Relaxed crystal structures

Sr3W2O9 (R-3c), relaxed in r2SCAN+rVV10:
{"group": "R-3c", "cell": {"a": 9.716, "c": 13.457}, "sites": [["Sr", "18e", 0.6735, 0, 0.25], ["W", "12c", 0, 0, 0.358], ["O", "18e", 0.1515, 0, 0.25], ["O", "36f", 0.1665, 0.1713, 0.414]]}

Ba2V3O9 (P21), relaxed in r2SCAN+rVV10:
{"group": "P2_1", "cell": {"a": 8.129, "b": 5.915, "c": 9.265, "beta": 114.24}, "sites": [["Ba", "2a", 0.3062, 0.25, 0.4117], ["Ba", "2a", 0.715, 0.2763, 0.2352], ["V", "2a", 0.0201, 0.0395, 0.0108], ["V", "2a", 0.4244, 0.7491, 0.1851], ["V", "2a", 0.9722, 0.2569, 0.6768], ["O", "2a", 0.4994, 0.9817, 0.2989], ["O", "2a", 0.4853, 0.5282, 0.3109], ["O", "2a", 0.5317, 0.7153, 0.0678], ["O", "2a", 0.1813, 0.7642, 0.0644], ["O", "2a", 0.0179, 0.5034, 0.7935], ["O", "2a", 0.0052, 0.0131, 0.7931], ["O", "2a", 0.756, 0.2652, 0.5482], ["O", "2a", 0.1011, 0.2399, 0.5758], ["O", "2a", 0.1664, 0.2482, 0.0723]]}

Sr2V3O9 (P21), relaxed in r2SCAN+rVV10:
{"group": "P2_1", "cell": {"a": 7.739, "b": 5.912, "c": 8.805, "beta": 112.85}, "sites": [["Sr", "2a", 0.3172, 0.25, 0.4092], ["Sr", "2a", 0.7146, 0.2992, 0.2378], ["V", "2a", 0.0148, 0.0534, 0.0097], ["V", "2a", 0.4361, 0.761, 0.1871], ["V", "2a", 0.9756, 0.2743, 0.668], ["O", "2a", 0.5234, 0.9941, 0.3043], ["O", "2a", 0.4872, 0.5394, 0.3177], ["O", "2a", 0.5386, 0.7058, 0.0571], ["O", "2a", 0.186, 0.7837, 0.0687], ["O", "2a", 0.047, 0.5144, 0.7961], ["O", "2a", 0.0077, 0.025, 0.7854], ["O", "2a", 0.7489, 0.3042, 0.5497], ["O", "2a", 0.0921, 0.2439, 0.5455], ["O", "2a", 0.1726, 0.2546, 0.0835]]}

Ba3Zr2O5(O2)2 (Cmce), relaxed in r2SCAN+rVV10:
{"group": "Cmce", "cell": {"a": 21.604, "b": 6.141, "c": 6.164}, "sites": [["Ba", "4a", 0, 0, 0], ["Ba", "8d", 0.1806, 0, 0], ["Zr", "8d", 0.4052, 0, 0], ["O", "4b", 0.5, 0, 0], ["O", "16g", 0.0916, 0.2417, 0.2574], ["O", "16g", 0.1932, 0.0819, 0.5849]]}

Ba3Zr2O5(O2)2 (Cmc21), relaxed in r2SCAN+rVV10:
{"group": "Cmc2_1", "cell": {"a": 24.219, "b": 5.947, "c": 5.891}, "sites": [["Ba", "4a", 0, 0.7507, 0.5], ["Ba", "8b", 0.1777, 0.7472, 0.4959], ["Zr", "8b", 0.0856, 0.251, 0.4994], ["O", "4a", 0, 0.2756, 0.5017], ["O", "8b", 0.0903, 0.5005, 0.7465], ["O", "8b", 0.0821, -0.0003, 0.2533], ["O", "8b", 0.1738, 0.2177, 0.4921], ["O", "8b", 0.2189, 0.3486, 0.5932]]}

Sr3Zr2O5(O2)2 (Cmc21), relaxed in r2SCAN+rVV10:
{"group": "Cmc2_1", "cell": {"a": 21.031, "b": 5.918, "c": 5.985}, "sites": [["Sr", "4a", 0, 0.2365, 0], ["Sr", "8b", 0.1842, 0.2239, 0.0399], ["Zr", "8b", 0.0958, 0.2576, 0.5229], ["O", "4a", 0, 0.1973, 0.5481], ["O", "8b", 0.0829, 0.4676, 0.2349], ["O", "8b", 0.1012, 0.0172, 0.8078], ["O", "8b", 0.1966, 0.2079, 0.6167], ["O", "8b", 0.1967, 0.3708, 0.4315]]}

Ba3Zr2O5(O2)2 (Immm), relaxed in r2SCAN+rVV10:
{"group": "Immm", "cell": {"a": 4.377, "b": 4.301, "c": 21.644}, "sites": [["Ba", "2a", 0, 0, 0], ["Ba", "4i", 0, 0, 0.181], ["Zr", "4i", 0, 0, 0.4052], ["O", "2c", 0.5, 0.5, 0], ["O", "4j", 0.5, 0, 0.099], ["O", "4j", 0.5, 0, 0.4145], ["O", "8m", 0.166, 0, 0.3068]]}

Ca3U2O9 (C2/c), relaxed in r2SCAN+rVV10:
{"group": "C2/c", "cell": {"a": 10.561, "b": 5.748, "c": 14.372, "beta": 84.26}, "sites": [["Ca", "4e", 0, 0.0906, 0.25], ["Ca", "8f", 0.1839, 0.4922, 0.0615], ["U", "8f", 0.1521, 0.4513, 0.8305], ["O", "4e", 0, 0.7016, 0.25], ["O", "8f", 0.0146, 0.3343, 0.3773], ["O", "8f", 0.1314, 0.2373, 0.9378], ["O", "8f", 0.2272, 0.1248, 0.5944], ["O", "8f", 0.1977, 0.2981, 0.2197]]}

Ca3U2O9 (C2/c), relaxed in r2SCAN+rVV10:
{"group": "C2/c", "cell": {"a": 10.286, "b": 5.816, "c": 14.089, "beta": 91.69}, "sites": [["Ca", "4a", 0, 0, 0], ["Ca", "8f", 0.164, 0.492, 0.066], ["U", "8f", 0.1649, 0.4803, 0.8316], ["O", "4e", 0, 0.629, 0.25], ["O", "8f", 0.0431, 0.3385, 0.4174], ["O", "8f", 0.1468, 0.2337, 0.9315], ["O", "8f", 0.191, 0.1153, 0.5845], ["O", "8f", 0.2042, 0.2859, 0.2236]]}
